Relaxed surfaces of BeCl2 (P213)

Miller indices refer to the conventional cell with roughly a = 10.2 Å. A slab's termination, or an adsorbate's site, needn't be the most stable one. Unless it was free, the lattice is the bulk crystal's, which may come from another functional.

A (110) slab (32 Be and 64 Cl atoms), relaxed in r2SCAN:
96
Lattice="9.8816 0 0 0 13.9748 0 0 0 27.3522" pbc="T T F"
Cl 7.514 1.635 6.733
Cl 2.551 1.795 6.896
Cl 2.567 5.104 6.87
Cl 2.542 12.241 6.853
Be 1.628 3.454 7.296
Be 8.641 1.688 8.224
Cl 9.838 3.441 8.235
Be 1.121 12.302 8.274
Cl 9.873 13.905 8.312
Cl 0.087 7.049 8.405
Cl 5.097 10.731 8.364
Be 3.878 12.281 8.376
Cl 4.862 0.056 8.499
Cl 4.977 6.75 8.541
Cl 0.161 10.553 8.502
Be 3.734 1.755 8.621
Cl 4.842 3.445 8.573
Be 3.724 5.161 8.623
Be 1.099 6.941 9.985
Cl 7.186 8.735 9.959
Cl 2.411 12.131 10.006
Cl 7.637 1.81 10.072
Be 1.262 10.323 10.148
Cl 2.446 5.341 10.165
Cl 7.423 5.371 10.245
Be 6.166 7 10.204
Be 6.065 10.457 10.227
Cl 7.487 12.049 10.199
Cl 2.565 1.681 10.256
Cl 2.298 8.682 10.317
Cl 4.912 10.526 11.719
Be 8.558 1.653 11.832
Cl 0.056 6.823 11.822
Be 8.537 5.422 11.894
Cl 5.06 7.048 11.919
Be 8.494 12.348 11.863
Cl 9.72 13.958 11.864
Be 3.75 1.9 11.982
Cl 4.865 3.409 11.987
Cl 0.124 10.636 11.956
Cl 4.775 0.052 12.101
Cl 9.721 3.481 12.103
Be 6.202 0.009 13.463
Cl 7.362 1.643 13.476
Cl 2.349 1.767 13.544
Be 6.256 7.043 13.518
Cl 7.339 12.306 13.502
Cl 7.407 5.397 13.572
Be 1.315 3.438 13.834
Cl 2.466 5.084 13.78
Cl 7.29 8.714 13.808
Cl 2.422 8.838 13.876
Be 1.261 10.472 13.889
Cl 2.398 12.15 13.85
Cl 4.781 7 15.249
Cl 9.716 10.429 15.251
Cl 0.119 3.433 15.433
Cl 9.806 7.072 15.365
Be 8.69 8.581 15.371
Cl 5.065 13.82 15.397
Cl 4.996 3.658 15.531
Be 3.596 5.059 15.458
Be 3.617 8.828 15.521
Cl 4.779 10.498 15.488
Be 3.554 12.108 15.489
Cl 9.852 13.93 15.633
Cl 7.239 1.799 17.035
Be 1.124 0.024 17.125
Be 1.225 3.481 17.149
Cl 2.482 5.11 17.107
Cl 7.506 8.8 17.097
Be 6.203 0.158 17.204
Cl 7.387 5.14 17.187
Cl 2.546 12.407 17.153
Cl 2.696 8.671 17.28
Cl 7.351 12.325 17.347
Cl 2.245 1.747 17.393
Be 6.04 3.54 17.368
Be 8.665 5.32 18.729
Be 8.674 8.726 18.731
Cl 0.036 3.731 18.811
Cl 9.783 7.036 18.78
Cl 5.028 3.432 18.947
Cl 9.803 10.426 18.854
Cl 5.102 13.903 18.851
Cl 4.932 10.551 19.041
Be 8.819 12.175 18.977
Cl 0.157 13.725 18.988
Cl 4.897 7.04 19.117
Be 3.701 8.793 19.128
Be 6.062 12.153 19.078
Be 6.569 7.027 20.057
Cl 7.507 5.377 20.483
Cl 7.492 8.686 20.457
Cl 7.482 12.215 20.5
Cl 2.573 8.846 20.619

A (110) slab (32 Be and 64 Cl atoms), relaxed in r2SCAN with the first 36 atoms held:
96
Lattice="9.8816 0 0 0 13.9748 0 0 0 27.8846" pbc="T T F"
Cl 9.714 0.017 12.139
Be 8.519 1.636 12.148
Cl 0.11 6.823 12.146
Cl 4.993 10.481 12.122
Be 8.534 12.349 12.137
Be 3.805 1.888 12.195
Cl 4.889 3.42 12.195
Be 8.602 5.41 12.206
Cl 5.108 7.044 12.178
Cl 0.139 10.678 12.195
Cl 4.831 0.05 12.36
Cl 9.742 3.494 12.393
Cl 7.359 1.648 13.804
Cl 2.389 1.776 13.757
Be 6.288 7.046 13.821
Cl 7.383 12.309 13.787
Be 6.221 13.964 13.773
Cl 7.439 5.396 13.861
Cl 2.498 5.085 14.024
Be 1.347 3.435 14.064
Cl 7.33 8.705 14.127
Cl 2.418 8.833 14.08
Be 1.28 10.492 14.112
Cl 2.443 12.147 14.098
Cl 4.801 6.987 15.492
Cl 9.771 10.431 15.525
Cl 0.167 3.437 15.707
Cl 5.051 3.658 15.739
Be 3.661 5.071 15.679
Cl 9.83 7.061 15.689
Be 8.746 8.593 15.689
Be 3.578 8.845 15.737
Cl 4.773 10.464 15.746
Be 3.593 12.106 15.747
Cl 5.08 13.778 15.689
Cl 0.052 0 15.762
Cl 9.714 11.215 5.551
Cl 2.668 12.055 7.021
Cl 2.546 5.075 7.14
Be 0.838 11.299 7.086
Cl 2.405 1.747 7.196
Be 1.582 3.453 7.557
Cl 9.238 0.163 7.962
Cl 9.688 3.519 8.395
Cl 4.794 0.009 8.678
Cl 0.097 6.999 8.706
Cl 5.091 10.698 8.739
Cl 4.825 3.376 8.769
Cl 5.033 6.689 8.803
Cl 0.134 10.484 8.753
Be 3.747 12.177 8.755
Be 3.692 1.685 8.853
Be 8.951 1.712 8.895
Be 3.746 5.138 8.899
Cl 7.218 8.728 10.247
Be 1.127 6.98 10.28
Be 1.382 10.445 10.315
Cl 7.62 1.889 10.371
Cl 2.472 5.33 10.43
Cl 2.505 12.111 10.361
Cl 2.558 1.662 10.504
Cl 7.484 5.367 10.549
Be 6.22 6.998 10.483
Cl 7.499 12.059 10.489
Cl 2.313 8.706 10.56
Be 6.07 10.45 10.568
Be 1.129 0.031 17.317
Cl 7.254 1.775 17.325
Cl 2.543 5.114 17.336
Be 1.279 3.483 17.402
Cl 7.498 8.819 17.381
Cl 2.558 12.397 17.396
Cl 7.413 5.151 17.454
Cl 2.679 8.592 17.513
Cl 7.446 12.345 17.524
Be 6.323 0.036 17.569
Cl 2.277 1.753 17.638
Be 6.068 3.501 17.605
Be 8.687 5.343 18.985
Be 4.01 8.769 18.99
Be 8.633 8.796 19.031
Cl 0.092 3.792 19.082
Cl 9.766 7.105 19.116
Be 8.687 12.279 19.13
Cl 0.151 13.758 19.146
Cl 5.075 13.972 19.132
Cl 5.038 3.482 19.178
Cl 9.734 10.473 19.207
Cl 4.747 6.962 19.49
Cl 4.297 10.318 19.922
Be 6.523 7.028 20.327
Cl 7.487 5.406 20.745
Cl 7.346 8.734 20.688
Be 5.779 13.157 20.798
Cl 7.608 12.401 20.864
Cl 4.773 13.241 22.334

A (100) slab (32 Be and 64 Cl atoms), relaxed in r2SCAN with the first 56 atoms held:
96
Lattice="9.8816 0 0 0 9.8816 0 0 0 33.5237" pbc="T T F"
Cl 7.439 2.523 11.654
Cl 4.801 4.801 11.682
Cl 7.563 7.492 11.711
Cl 9.83 4.993 11.769
Cl 2.622 7.33 11.931
Cl 4.889 9.83 11.873
Cl 9.742 0.139 11.96
Cl 2.498 2.418 11.988
Be 3.805 8.746 12.957
Be 8.519 8.534 13.101
Be 1.347 1.28 13.183
Be 3.661 3.578 13.169
Cl 2.389 9.771 14.14
Cl 5.051 2.622 14.21
Cl 9.714 7.383 14.239
Cl 0.167 2.443 14.344
Cl 2.523 4.773 14.319
Cl 7.359 9.714 14.264
Cl 7.492 4.831 14.443
Cl 4.831 7.563 14.373
Be 8.534 6.221 15.399
Be 6.221 8.519 15.414
Be 1.362 3.593 15.482
Be 6.076 3.805 15.626
Cl 0.139 5.08 16.622
Cl 7.383 7.359 16.594
Cl 7.26 2.389 16.652
Cl 4.993 4.889 16.71
Cl 0.052 0.052 16.814
Cl 2.319 2.552 16.872
Cl 2.443 7.464 16.929
Cl 5.08 9.742 16.901
Be 1.136 1.136 17.897
Be 6.303 1.347 18.042
Be 1.28 6.303 18.109
Be 3.593 8.602 18.124
Cl 2.552 0.11 19.081
Cl 7.464 0.167 19.204
Cl 5.108 2.498 19.18
Cl 9.771 7.26 19.151
Cl 0.11 2.319 19.313
Cl 2.418 5.108 19.26
Cl 4.773 7.439 19.285
Cl 7.33 5.051 19.384
Be 6.288 3.661 20.34
Be 8.602 1.362 20.355
Be 3.578 6.288 20.423
Be 8.746 6.076 20.567
Cl 7.439 2.523 21.535
Cl 4.801 4.801 21.563
Cl 7.563 7.492 21.592
Cl 9.83 4.993 21.651
Cl 9.742 0.139 21.842
Cl 2.622 7.33 21.813
Cl 4.889 9.83 21.755
Cl 2.498 2.418 21.87
Cl 1.5 1.397 6.506
Cl 7.31 2.198 6.749
Cl 2.42 7.573 7.097
Cl 4.944 9.789 7.158
Be 6.297 1.274 8.021
Be 1.294 1.167 8.305
Be 3.701 8.744 8.283
Be 1.5 6.613 8.517
Cl 9.661 7.203 9.121
Cl 5.109 2.54 9.241
Cl 7.477 0.105 9.358
Cl 0.084 2.306 9.426
Cl 2.444 5.15 9.389
Cl 4.804 7.42 9.421
Cl 2.414 9.856 9.439
Cl 7.323 5.038 9.478
Be 6.304 3.602 10.389
Be 8.553 1.314 10.473
Be 3.671 6.277 10.606
Be 8.69 6.034 10.695
Be 3.749 8.789 22.828
Be 8.612 8.545 22.918
Be 1.363 1.338 23.135
Be 3.612 3.627 23.05
Cl 2.382 9.785 24.046
Cl 5.025 2.635 24.098
Cl 7.355 4.966 24.085
Cl 9.745 7.402 24.103
Cl 7.385 9.673 24.135
Cl 2.537 4.836 24.166
Cl 0.168 2.401 24.283
Cl 4.72 7.62 24.402
Be 6.441 8.209 25.007
Be 6.235 3.774 25.219
Be 8.642 6.078 25.24
Be 1.356 3.667 25.503
Cl 0.003 5.033 26.366
Cl 7.361 7.25 26.427
Cl 2.369 2.742 26.775
Cl 6.441 3.544 27.018
